Relaxed structures from a DFT study of a neutral Si atom on In's site in clean InP(001)-2×4 with mixed dimers

They can include metastable forms and reference structures, such as a clean host or a free molecule. Learned potentials proposed many of the starting structures, and made any amorphous part.

A slab (H24In81P82Si, net moment 1 μB), relaxed in r2SCAN+rVV10 with the first 56 atoms held:
188
Lattice="16.6476 0 0 0 16.6476 0 0 0 27.5" pbc="T T F"
H 0.994 0 6
H 3.168 0 6
H 7.33 0 6
H 9.317 0 6
H 11.492 0 6
H 15.654 0 6
H 3.168 4.162 6
H 5.155 4.162 6
H 7.33 4.162 6
H 11.492 4.162 6
H 13.479 4.162 6
H 15.654 4.162 6
H 0.994 8.324 6
H 3.168 8.324 6
H 7.33 8.324 6
H 9.317 8.324 6
H 11.492 8.324 6
H 15.654 8.324 6
H 3.168 12.486 6
H 5.155 12.486 6
H 7.33 12.486 6
H 11.492 12.486 6
H 13.479 12.486 6
H 15.654 12.486 6
P 2.081 0 6.929
P 6.243 0 6.929
P 10.405 0 6.929
P 14.567 0 6.929
P 2.081 4.162 6.929
P 6.243 4.162 6.929
P 10.405 4.162 6.929
P 14.567 4.162 6.929
P 2.081 8.324 6.929
P 6.243 8.324 6.929
P 10.405 8.324 6.929
P 14.567 8.324 6.929
P 2.081 12.486 6.929
P 6.243 12.486 6.929
P 10.405 12.486 6.929
P 14.567 12.486 6.929
In 2.081 2.081 8.4
In 6.243 2.081 8.4
In 10.405 2.081 8.4
In 14.567 2.081 8.4
In 2.081 6.243 8.4
In 6.243 6.243 8.4
In 10.405 6.243 8.4
In 14.567 6.243 8.4
In 2.081 10.405 8.4
In 6.243 10.405 8.4
In 10.405 10.405 8.4
In 14.567 10.405 8.4
In 2.081 14.567 8.4
In 6.243 14.567 8.4
In 10.405 14.567 8.4
In 14.567 14.567 8.4
P 4.174 2.04 9.872
P 12.514 2.046 9.874
P 0.022 2.102 9.87
P 8.344 2.106 9.868
P 0.022 6.221 9.868
P 8.344 6.219 9.866
P 4.176 6.285 9.873
P 12.513 6.283 9.874
P 0.025 10.421 9.877
P 4.174 10.367 9.877
P 8.34 10.431 9.874
P 12.514 10.372 9.871
P 0.026 14.546 9.876
P 8.34 14.541 9.874
P 4.176 14.601 9.879
P 12.512 14.599 9.873
In 0.059 0.004 11.336
In 8.358 0.003 11.324
In 0.089 4.162 11.349
In 4.183 4.162 11.294
In 12.56 4.165 11.304
In 0.061 8.314 11.339
In 8.357 8.319 11.326
In 4.179 12.482 11.315
In 12.554 12.484 11.311
In 4.23 0 11.396
In 8.432 4.165 11.354
In 4.228 8.325 11.401
In 12.607 8.331 11.389
In 0.096 12.484 11.359
In 8.408 12.486 11.373
In 12.605 16.645 11.385
P 6.289 4.158 12.734
P 10.468 0 12.777
P 2.139 4.167 12.827
P 10.509 4.164 12.8
P 14.649 4.173 12.795
P 10.468 8.339 12.776
P 6.273 12.476 12.774
P 10.499 12.483 12.801
P 14.647 12.489 12.797
P 2.13 0.014 12.863
P 6.302 0.019 12.852
P 2.128 8.295 12.867
P 6.302 8.316 12.853
P 14.676 8.325 12.871
P 2.137 12.481 12.853
P 14.672 16.632 12.868
In 10.479 2.078 14.25
In 10.509 6.257 14.238
In 10.488 14.567 14.249
In 2.11 2.121 14.328
In 6.324 2.138 14.27
In 14.678 2.105 14.282
In 6.298 6.188 14.254
In 14.691 6.223 14.321
In 2.1 10.401 14.329
In 6.299 10.424 14.292
In 10.458 10.408 14.27
In 14.684 10.436 14.31
In 6.274 14.544 14.259
In 14.673 14.53 14.328
In 2.081 14.558 14.33
In 2.095 6.2 14.355
P 8.403 6.248 15.646
P 8.404 2.113 15.713
P 12.574 2.104 15.7
P 12.58 6.234 15.725
P 4.205 10.356 15.744
P 12.564 10.437 15.706
P 8.387 10.454 15.741
P 8.385 14.535 15.663
P 12.561 14.534 15.737
P 4.191 14.566 15.74
P 0.058 2.075 15.841
P 4.236 2.29 15.791
P 4.23 6.034 15.803
P 0.063 6.255 15.901
P 0.059 10.418 15.875
P 0.052 14.543 15.901
In 12.595 0.011 17.125
In 4.171 0.067 17.124
Si 4.25 4.164 17.136
In 8.387 8.313 17.125
In 12.605 8.351 17.137
In 8.385 16.621 17.095
In 8.347 4.22 17.155
In 12.525 4.156 17.205
In 4.166 8.225 17.196
In 4.228 12.45 17.221
In 8.384 12.537 17.238
In 12.509 12.464 17.243
In 0.037 0.007 17.364
In 0.123 4.137 17.351
In 0.082 8.36 17.415
In 0.046 12.464 17.431
P 2.475 4.15 18.541
P 6.131 4.224 18.473
P 6.295 8.247 18.54
P 10.494 8.25 18.535
P 6.28 16.576 18.504
P 10.478 16.582 18.523
P 10.395 4.243 18.669
P 6.322 12.533 18.717
P 2.179 0.063 18.819
P 14.563 0.059 18.842
P 14.606 4.107 18.841
P 14.572 8.391 18.847
P 10.42 12.535 18.754
P 2.208 8.291 18.854
P 2.199 12.418 18.883
P 14.541 12.418 18.893
In 13.549 6.247 19.808
In 3.219 14.579 19.804
In 13.526 14.579 19.826
In 3.457 2.087 19.898
In 6.399 2.05 19.923
In 10.282 2.044 19.957
In 13.317 2.093 19.972
In 3.411 10.326 19.965
In 6.399 10.326 20.039
In 10.23 10.309 20.031
In 13.283 10.371 20.046
In 5.844 6.25 20.231
In 2.942 6.172 20.274
In 10.72 6.283 20.316
In 6.027 14.617 20.28
In 10.71 14.638 20.314
In 8.266 7.344 21.232
In 8.348 15.852 21.297
P 8.326 1.759 21.584
P 8.321 9.889 21.673

A slab (H24In81P82Si, net moment 1 μB), relaxed in r2SCAN+rVV10 with the first 56 atoms held:
188
Lattice="16.6476 0 0 0 16.6476 0 0 0 27.5" pbc="T T F"
H 0.994 0 6
H 3.168 0 6
H 7.33 0 6
H 9.317 0 6
H 11.492 0 6
H 15.654 0 6
H 3.168 4.162 6
H 5.155 4.162 6
H 7.33 4.162 6
H 11.492 4.162 6
H 13.479 4.162 6
H 15.654 4.162 6
H 0.994 8.324 6
H 3.168 8.324 6
H 7.33 8.324 6
H 9.317 8.324 6
H 11.492 8.324 6
H 15.654 8.324 6
H 3.168 12.486 6
H 5.155 12.486 6
H 7.33 12.486 6
H 11.492 12.486 6
H 13.479 12.486 6
H 15.654 12.486 6
P 2.081 0 6.929
P 6.243 0 6.929
P 10.405 0 6.929
P 14.567 0 6.929
P 2.081 4.162 6.929
P 6.243 4.162 6.929
P 10.405 4.162 6.929
P 14.567 4.162 6.929
P 2.081 8.324 6.929
P 6.243 8.324 6.929
P 10.405 8.324 6.929
P 14.567 8.324 6.929
P 2.081 12.486 6.929
P 6.243 12.486 6.929
P 10.405 12.486 6.929
P 14.567 12.486 6.929
In 2.081 2.081 8.4
In 6.243 2.081 8.4
In 10.405 2.081 8.4
In 14.567 2.081 8.4
In 2.081 6.243 8.4
In 6.243 6.243 8.4
In 10.405 6.243 8.4
In 14.567 6.243 8.4
In 2.081 10.405 8.4
In 6.243 10.405 8.4
In 10.405 10.405 8.4
In 14.567 10.405 8.4
In 2.081 14.567 8.4
In 6.243 14.567 8.4
In 10.405 14.567 8.4
In 14.567 14.567 8.4
P 0.021 2.107 9.87
P 4.172 2.051 9.881
P 8.343 2.107 9.865
P 12.517 2.051 9.882
P 0.02 6.212 9.863
P 8.344 6.213 9.865
P 4.176 6.277 9.876
P 12.512 6.275 9.878
P 0.021 10.433 9.866
P 4.174 10.371 9.875
P 8.344 10.436 9.867
P 12.514 10.372 9.876
P 0.02 14.539 9.869
P 8.344 14.541 9.865
P 4.174 14.598 9.884
P 12.516 14.596 9.886
In 8.37 -0.001 11.314
In 4.173 4.168 11.326
In 12.565 4.166 11.327
In 0.045 8.321 11.301
In 8.37 8.323 11.306
In 4.176 12.478 11.325
In 12.567 12.478 11.328
In 0.044 16.646 11.318
In 4.233 0.003 11.397
In 12.601 0.002 11.397
In 0.095 4.162 11.36
In 8.418 4.16 11.36
In 4.242 8.325 11.387
In 12.594 8.325 11.386
In 0.094 12.486 11.36
In 8.421 12.491 11.362
P 6.323 0.006 12.831
P 10.462 0.009 12.79
P 10.498 4.149 12.802
P 6.286 4.154 12.758
P 14.667 4.18 12.822
P 2.111 8.313 12.81
P 6.325 8.33 12.828
P 10.462 8.332 12.782
P 6.288 12.488 12.76
P 10.501 12.486 12.808
P 14.667 12.465 12.827
P 2.109 16.643 12.83
P 14.676 -0.001 12.873
P 2.121 4.189 12.868
P 14.676 8.316 12.852
P 2.123 12.472 12.865
In 6.295 6.217 14.243
In 10.483 6.24 14.237
In 2.084 2.086 14.306
In 6.326 2.106 14.274
In 10.461 2.08 14.285
In 14.674 2.109 14.315
In 14.693 6.244 14.335
In 2.087 6.274 14.348
In 2.089 10.37 14.311
In 6.335 10.434 14.261
In 10.463 10.406 14.268
In 14.681 10.391 14.325
In 6.295 14.546 14.258
In 14.69 14.538 14.319
In 2.099 14.564 14.326
In 10.489 14.574 14.256
P 4.209 2.103 15.695
P 12.565 2.119 15.72
P 4.213 6.206 15.721
P 8.39 6.21 15.669
P 12.568 6.189 15.697
P 4.216 10.447 15.682
P 12.565 10.414 15.708
P 4.213 14.549 15.734
P 8.391 14.547 15.687
P 12.577 14.55 15.721
P 8.388 2.13 15.759
P 8.396 10.447 15.75
P 0.061 2.131 15.869
P 0.071 10.24 15.949
P 0.07 14.523 15.888
P 0.062 6.39 15.987
In 4.194 0.024 17.134
In 12.6 0.02 17.128
In 4.14 8.347 17.073
In 8.41 8.287 17.114
In 12.676 8.285 17.094
In 8.391 16.633 17.137
In 4.23 4.133 17.222
In 4.232 12.471 17.219
In 8.403 12.536 17.242
In 12.547 12.474 17.2
In 8.397 4.222 17.259
In 12.542 4.171 17.257
Si 0.047 8.33 17.268
In 0.065 0.016 17.362
In 0.08 12.432 17.416
In 0.036 4.173 17.465
P 10.553 8.22 18.504
P 6.253 8.255 18.5
P 10.497 16.576 18.546
P 14.818 8.313 18.594
P 1.962 8.373 18.589
P 6.29 16.589 18.56
P 6.311 4.241 18.728
P 10.454 4.231 18.741
P 10.476 12.538 18.722
P 6.321 12.551 18.728
P 2.202 0.073 18.824
P 14.585 0.055 18.828
P 14.586 12.447 18.838
P 2.203 4.088 18.865
P 14.547 4.136 18.876
P 2.207 12.438 18.86
In 3.127 6.314 19.739
In 3.221 14.595 19.807
In 13.56 14.585 19.82
In 6.619 10.322 19.917
In 13.502 10.285 19.869
In 6.512 2.037 20.02
In 10.358 2.018 20.031
In 3.462 2.064 20.036
In 13.364 2.083 19.984
In 3.344 10.307 19.967
In 10.377 10.302 19.951
In 6.018 6.339 20.322
In 10.965 6.298 20.297
In 13.964 6.311 20.262
In 6.032 14.627 20.332
In 10.748 14.612 20.31
In 8.519 7.385 21.275
In 8.401 15.785 21.343
P 8.464 9.945 21.613
P 8.42 1.67 21.681

A slab (H24In81P82Si, net moment 1 μB), relaxed in r2SCAN+rVV10 with the first 56 atoms held:
188
Lattice="16.6476 0 0 0 16.6476 0 0 0 27.5" pbc="T T F"
H 0.994 0 6
H 3.168 0 6
H 7.33 0 6
H 9.317 0 6
H 11.492 0 6
H 15.654 0 6
H 3.168 4.162 6
H 5.155 4.162 6
H 7.33 4.162 6
H 11.492 4.162 6
H 13.479 4.162 6
H 15.654 4.162 6
H 0.994 8.324 6
H 3.168 8.324 6
H 7.33 8.324 6
H 9.317 8.324 6
H 11.492 8.324 6
H 15.654 8.324 6
H 3.168 12.486 6
H 5.155 12.486 6
H 7.33 12.486 6
H 11.492 12.486 6
H 13.479 12.486 6
H 15.654 12.486 6
P 2.081 0 6.929
P 6.243 0 6.929
P 10.405 0 6.929
P 14.567 0 6.929
P 2.081 4.162 6.929
P 6.243 4.162 6.929
P 10.405 4.162 6.929
P 14.567 4.162 6.929
P 2.081 8.324 6.929
P 6.243 8.324 6.929
P 10.405 8.324 6.929
P 14.567 8.324 6.929
P 2.081 12.486 6.929
P 6.243 12.486 6.929
P 10.405 12.486 6.929
P 14.567 12.486 6.929
In 2.081 2.081 8.4
In 6.243 2.081 8.4
In 10.405 2.081 8.4
In 14.567 2.081 8.4
In 2.081 6.243 8.4
In 6.243 6.243 8.4
In 10.405 6.243 8.4
In 14.567 6.243 8.4
In 2.081 10.405 8.4
In 6.243 10.405 8.4
In 10.405 10.405 8.4
In 14.567 10.405 8.4
In 2.081 14.567 8.4
In 6.243 14.567 8.4
In 10.405 14.567 8.4
In 14.567 14.567 8.4
P 4.172 2.048 9.88
P 12.517 2.049 9.882
P 0.021 2.104 9.872
P 8.344 2.109 9.867
P 0.021 6.212 9.862
P 8.344 6.216 9.866
P 4.176 6.279 9.876
P 12.513 6.277 9.878
P 0.021 10.433 9.867
P 4.174 10.373 9.874
P 8.344 10.437 9.867
P 12.514 10.374 9.876
P 0.02 14.537 9.867
P 8.344 14.542 9.864
P 4.173 14.596 9.884
P 12.516 14.595 9.885
In 8.369 -0.001 11.314
In 4.178 4.166 11.32
In 12.564 4.165 11.322
In 0.045 8.32 11.301
In 8.372 8.325 11.308
In 4.171 12.477 11.329
In 12.568 12.478 11.332
In 0.044 16.64 11.319
In 4.232 -0.001 11.397
In 12.601 -0.001 11.398
In 0.096 4.162 11.358
In 8.42 4.163 11.361
In 4.243 8.328 11.387
In 12.594 8.328 11.387
In 0.093 12.486 11.361
In 8.42 12.494 11.362
P 6.321 0.008 12.831
P 10.462 0.004 12.789
P 6.287 4.159 12.758
P 10.501 4.157 12.805
P 14.664 4.182 12.818
P 2.112 8.316 12.809
P 6.325 8.335 12.827
P 10.464 8.334 12.785
P 6.286 12.493 12.758
P 10.499 12.495 12.806
P 14.669 12.467 12.831
P 2.108 16.629 12.831
P 2.127 4.18 12.861
P 14.676 8.316 12.853
P 2.117 12.465 12.872
P 14.676 16.631 12.875
In 6.302 6.222 14.242
In 10.492 6.246 14.245
In 2.094 2.076 14.296
In 6.328 2.109 14.27
In 10.456 2.079 14.271
In 14.689 2.103 14.296
In 14.676 6.243 14.334
In 2.104 6.268 14.331
In 2.076 10.365 14.324
In 6.332 10.441 14.26
In 10.457 10.416 14.263
In 14.696 10.391 14.327
In 6.291 14.549 14.259
In 14.674 14.531 14.341
In 2.088 14.553 14.339
In 10.49 14.575 14.269
P 4.212 2.097 15.694
P 12.573 2.092 15.692
P 4.221 6.213 15.721
P 8.395 6.231 15.669
P 12.568 6.219 15.727
P 4.211 10.453 15.68
P 8.392 10.468 15.745
P 12.569 10.453 15.686
P 4.209 14.541 15.735
P 8.385 14.55 15.687
P 12.565 14.524 15.749
P 8.391 2.136 15.756
P 0.07 2.116 15.857
P 0.059 14.505 15.905
P 0.071 6.373 15.956
P 0.065 10.223 15.975
In 4.193 0.015 17.133
In 12.601 0.007 17.129
In 8.423 8.32 17.113
In 4.141 8.358 17.072
In 12.658 8.368 17.094
In 8.386 16.634 17.132
In 4.241 4.133 17.21
In 12.541 4.131 17.201
In 8.402 4.234 17.239
In 4.221 12.468 17.232
Si 0.053 8.284 17.261
In 12.526 12.447 17.266
In 8.405 12.544 17.261
In 0.061 0.006 17.363
In 0.078 4.171 17.42
In 0.035 12.425 17.464
P 6.26 8.291 18.491
P 10.548 8.318 18.508
P 10.494 16.597 18.544
P 1.961 8.365 18.587
P 14.825 8.392 18.592
P 6.288 16.585 18.559
P 6.323 4.231 18.716
P 10.471 4.23 18.721
P 6.313 12.546 18.737
P 2.201 0.063 18.823
P 14.583 0.057 18.831
P 14.581 4.072 18.842
P 10.445 12.518 18.755
P 2.214 4.087 18.86
P 2.194 12.436 18.867
P 14.548 12.391 18.884
In 3.144 6.316 19.712
In 13.701 6.317 19.68
In 3.222 14.584 19.819
In 13.581 14.562 19.806
In 3.459 2.05 20.017
In 6.489 2.028 20.026
In 10.299 2.029 20.023
In 13.328 2.047 20.019
In 3.33 10.309 20.001
In 6.647 10.336 19.953
In 10.538 10.329 20.136
In 10.843 6.353 20.224
In 6.028 6.348 20.253
In 6.039 14.624 20.339
In 10.766 14.612 20.285
In 13.706 10.301 20.411
In 8.452 7.439 21.318
In 8.423 15.773 21.339
P 8.394 1.668 21.69
P 8.457 9.965 21.662

A slab (H24In81P82Si, net moment 1 μB), relaxed in r2SCAN+rVV10 with the first 56 atoms held:
188
Lattice="16.6476 0 0 0 16.6476 0 0 0 27.5" pbc="T T F"
H 0.994 0 6
H 3.168 0 6
H 7.33 0 6
H 9.317 0 6
H 11.492 0 6
H 15.654 0 6
H 3.168 4.162 6
H 5.155 4.162 6
H 7.33 4.162 6
H 11.492 4.162 6
H 13.479 4.162 6
H 15.654 4.162 6
H 0.994 8.324 6
H 3.168 8.324 6
H 7.33 8.324 6
H 9.317 8.324 6
H 11.492 8.324 6
H 15.654 8.324 6
H 3.168 12.486 6
H 5.155 12.486 6
H 7.33 12.486 6
H 11.492 12.486 6
H 13.479 12.486 6
H 15.654 12.486 6
P 2.081 0 6.929
P 6.243 0 6.929
P 10.405 0 6.929
P 14.567 0 6.929
P 2.081 4.162 6.929
P 6.243 4.162 6.929
P 10.405 4.162 6.929
P 14.567 4.162 6.929
P 2.081 8.324 6.929
P 6.243 8.324 6.929
P 10.405 8.324 6.929
P 14.567 8.324 6.929
P 2.081 12.486 6.929
P 6.243 12.486 6.929
P 10.405 12.486 6.929
P 14.567 12.486 6.929
In 2.081 2.081 8.4
In 6.243 2.081 8.4
In 10.405 2.081 8.4
In 14.567 2.081 8.4
In 2.081 6.243 8.4
In 6.243 6.243 8.4
In 10.405 6.243 8.4
In 14.567 6.243 8.4
In 2.081 10.405 8.4
In 6.243 10.405 8.4
In 10.405 10.405 8.4
In 14.567 10.405 8.4
In 2.081 14.567 8.4
In 6.243 14.567 8.4
In 10.405 14.567 8.4
In 14.567 14.567 8.4
P 12.512 2.042 9.871
P 0.022 2.102 9.866
P 4.189 2.074 9.897
P 8.331 2.135 9.887
P 0.021 6.218 9.862
P 8.341 6.213 9.86
P 4.179 6.283 9.87
P 12.51 6.282 9.873
P 4.187 10.347 9.893
P 0.022 10.432 9.865
P 8.333 10.41 9.887
P 12.513 10.372 9.871
P 0.02 14.537 9.859
P 8.342 14.535 9.864
P 4.178 14.603 9.875
P 12.511 14.6 9.87
In 8.367 0.001 11.305
In 0.092 4.163 11.347
In 4.186 4.199 11.337
In 12.562 4.161 11.298
In 0.041 8.324 11.309
In 8.366 8.289 11.333
In 4.179 12.48 11.312
In 12.559 12.486 11.309
In 0.045 16.638 11.313
In 4.228 0.006 11.391
In 8.419 4.196 11.389
In 4.23 8.296 11.419
In 12.611 8.33 11.387
In 0.095 12.489 11.356
In 8.415 12.482 11.365
In 12.606 16.644 11.387
P 6.319 0.032 12.819
P 10.509 4.149 12.798
P 2.134 4.158 12.835
P 14.649 4.164 12.785
P 2.105 8.334 12.823
P 10.467 8.346 12.774
P 6.282 12.448 12.755
P 2.135 12.493 12.839
P 10.502 12.486 12.792
P 14.651 12.492 12.79
P 2.108 16.628 12.82
P 10.466 16.646 12.767
P 6.29 4.351 12.875
P 6.316 8.146 12.933
P 14.678 8.327 12.864
P 14.675 16.631 12.859
Si 6.299 6.229 14.207
In 10.441 6.253 14.206
In 6.275 14.542 14.247
In 10.489 14.569 14.247
In 2.081 2.067 14.289
In 6.318 2.138 14.271
In 10.47 2.063 14.255
In 14.684 2.099 14.282
In 2.159 6.244 14.287
In 14.693 6.216 14.305
In 2.079 10.419 14.314
In 6.312 10.395 14.287
In 10.463 10.419 14.267
In 14.699 10.441 14.303
In 14.69 14.533 14.326
In 2.096 14.558 14.339
P 4.431 6.24 15.548
P 8.186 6.231 15.493
P 8.383 14.536 15.648
P 4.206 2.093 15.671
P 8.394 2.115 15.712
P 12.573 2.094 15.684
P 12.539 6.227 15.683
P 4.206 10.436 15.688
P 12.574 10.435 15.684
P 8.389 10.453 15.726
P 4.209 14.514 15.735
P 12.571 14.535 15.717
P 0.056 2.085 15.843
P 0.112 6.23 15.85
P 0.062 10.424 15.875
P 0.062 14.547 15.899
In 4.187 0.001 17.111
In 12.597 0.004 17.118
In 4.313 4.164 17.129
In 8.338 4.229 17.145
In 4.259 8.348 17.103
In 8.316 8.298 17.075
In 12.598 8.342 17.101
In 8.376 16.613 17.101
In 12.521 4.154 17.174
In 8.361 12.541 17.24
In 12.528 12.464 17.22
In 4.235 12.436 17.272
In 0.056 0.014 17.368
In 0.074 4.15 17.37
In 0.095 8.321 17.365
In 0.094 12.476 17.448
P 10.453 8.23 18.446
P 6.287 16.581 18.523
P 10.481 16.573 18.509
P 10.403 4.241 18.624
P 6.302 8.26 18.562
P 2.266 4.125 18.747
P 6.341 4.229 18.689
P 2.263 8.401 18.739
P 6.331 12.503 18.736
P 10.433 12.525 18.706
P 2.202 0.07 18.808
P 14.567 0.056 18.832
P 14.558 4.119 18.82
P 14.579 8.373 18.793
P 2.222 12.384 18.896
P 14.556 12.419 18.866
In 3.22 6.28 19.747
In 13.514 6.265 19.778
In 3.194 14.563 19.786
In 13.528 14.568 19.811
In 13.3 2.083 19.942
In 6.478 2.021 19.989
In 10.281 2.033 19.952
In 3.467 2.082 19.956
In 10.218 10.299 19.971
In 13.294 10.363 20.003
In 6.269 10.321 20.145
In 10.686 6.295 20.241
In 6.007 6.284 20.307
In 6.006 14.599 20.272
In 10.71 14.608 20.293
In 3.209 10.335 20.449
In 8.351 7.465 21.318
In 8.349 15.781 21.305
P 8.392 1.678 21.641
P 8.357 9.981 21.665

A slab (H24In81P82Si, net moment 1 μB), relaxed in r2SCAN+rVV10 with the first 56 atoms held:
188
Lattice="16.6476 0 0 0 16.6476 0 0 0 27.5" pbc="T T F"
H 0.994 0 6
H 3.168 0 6
H 7.33 0 6
H 9.317 0 6
H 11.492 0 6
H 15.654 0 6
H 3.168 4.162 6
H 5.155 4.162 6
H 7.33 4.162 6
H 11.492 4.162 6
H 13.479 4.162 6
H 15.654 4.162 6
H 0.994 8.324 6
H 3.168 8.324 6
H 7.33 8.324 6
H 9.317 8.324 6
H 11.492 8.324 6
H 15.654 8.324 6
H 3.168 12.486 6
H 5.155 12.486 6
H 7.33 12.486 6
H 11.492 12.486 6
H 13.479 12.486 6
H 15.654 12.486 6
P 2.081 0 6.929
P 6.243 0 6.929
P 10.405 0 6.929
P 14.567 0 6.929
P 2.081 4.162 6.929
P 6.243 4.162 6.929
P 10.405 4.162 6.929
P 14.567 4.162 6.929
P 2.081 8.324 6.929
P 6.243 8.324 6.929
P 10.405 8.324 6.929
P 14.567 8.324 6.929
P 2.081 12.486 6.929
P 6.243 12.486 6.929
P 10.405 12.486 6.929
P 14.567 12.486 6.929
In 2.081 2.081 8.4
In 6.243 2.081 8.4
In 10.405 2.081 8.4
In 14.567 2.081 8.4
In 2.081 6.243 8.4
In 6.243 6.243 8.4
In 10.405 6.243 8.4
In 14.567 6.243 8.4
In 2.081 10.405 8.4
In 6.243 10.405 8.4
In 10.405 10.405 8.4
In 14.567 10.405 8.4
In 2.081 14.567 8.4
In 6.243 14.567 8.4
In 10.405 14.567 8.4
In 14.567 14.567 8.4
P 12.514 2.042 9.87
P 0.034 2.129 9.888
P 4.163 2.07 9.894
P 8.343 2.109 9.863
P 0.024 6.214 9.861
P 8.342 6.215 9.863
P 4.173 6.281 9.871
P 12.513 6.28 9.872
P 4.161 10.343 9.893
P 0.035 10.397 9.89
P 8.343 10.438 9.863
P 12.514 10.372 9.87
P 0.023 14.537 9.865
P 8.343 14.538 9.86
P 4.174 14.603 9.876
P 12.512 14.603 9.869
In 0.047 0.001 11.313
In 4.18 4.196 11.336
In 12.548 4.16 11.299
In 0.049 8.282 11.348
In 8.372 8.326 11.301
In 4.183 12.478 11.308
In 12.552 12.487 11.305
In 8.369 16.644 11.305
In 4.231 0.007 11.393
In 12.601 -0.002 11.387
In 0.1 4.194 11.384
In 8.42 4.163 11.358
In 4.23 8.292 11.422
In 12.598 8.328 11.385
In 0.096 12.476 11.353
In 8.418 12.491 11.363
P 2.109 0.03 12.824
P 6.321 0.004 12.818
P 10.465 0.002 12.77
P 6.286 4.146 12.754
P 10.501 4.155 12.795
P 14.643 4.155 12.784
P 6.325 8.345 12.822
P 10.464 8.335 12.772
P 2.137 12.445 12.838
P 6.284 12.484 12.751
P 10.501 12.485 12.796
P 14.647 12.494 12.783
P 14.669 8.33 12.863
P 14.674 16.634 12.856
P 2.133 4.349 12.96
P 2.112 8.128 12.954
In 6.244 6.223 14.209
In 10.492 6.248 14.234
In 6.291 14.545 14.244
In 10.491 14.572 14.245
In 2.102 2.119 14.33
In 6.321 2.095 14.27
In 10.456 2.073 14.256
In 14.679 2.095 14.288
Si 2.114 6.233 14.293
In 14.748 6.213 14.28
In 2.104 10.365 14.337
In 6.32 10.444 14.273
In 10.455 10.409 14.261
In 14.68 10.445 14.295
In 14.681 14.535 14.317
In 2.089 14.558 14.304
P 4.011 6.223 15.558
P 8.356 6.225 15.629
P 4.218 2.124 15.7
P 8.394 2.126 15.73
P 12.566 2.1 15.682
P 0.286 6.226 15.708
P 12.616 6.221 15.678
P 4.221 10.404 15.708
P 8.393 10.448 15.736
P 12.565 10.433 15.687
P 4.201 14.54 15.702
P 8.392 14.547 15.66
P 12.57 14.542 15.72
P 0.056 2.084 15.842
P 0.058 10.421 15.849
P 0.066 14.547 15.874
In 4.183 0.012 17.105
In 12.606 0.017 17.119
In 4.119 8.284 17.12
In 8.366 8.291 17.107
In 12.61 8.331 17.097
In 8.386 16.629 17.109
In 4.163 4.198 17.203
In 8.373 4.231 17.208
In 12.54 4.155 17.18
In 4.234 12.469 17.201
In 8.393 12.541 17.223
In 12.529 12.468 17.215
In 0.148 8.335 17.338
In 0.061 0.003 17.36
In 0.152 4.139 17.372
In 0.066 12.474 17.41
P 6.25 8.191 18.486
P 10.495 8.225 18.494
P 6.283 16.576 18.514
P 10.496 16.582 18.522
P 6.291 4.26 18.644
P 10.449 4.251 18.674
P 14.617 8.347 18.748
P 6.327 12.527 18.69
P 10.445 12.541 18.721
P 2.201 0.047 18.805
P 14.582 0.063 18.82
P 14.601 4.137 18.778
P 2.219 8.291 18.83
P 2.225 4.165 18.871
P 2.211 12.425 18.86
P 14.563 12.418 18.857
In 13.557 6.256 19.796
In 3.234 14.577 19.808
In 13.55 14.58 19.801
In 10.261 2.046 19.949
In 3.409 2.094 19.935
In 3.408 10.33 19.934
In 6.398 2.047 19.959
In 13.342 2.11 19.964
In 6.393 10.295 19.97
In 10.237 10.304 19.958
In 13.332 10.333 19.973
In 5.85 6.273 20.292
In 10.723 6.299 20.33
In 6.047 14.602 20.273
In 10.736 14.626 20.308
In 2.915 6.246 20.397
In 8.265 7.383 21.249
In 8.371 15.816 21.3
P 8.346 1.707 21.607
P 8.332 9.932 21.604
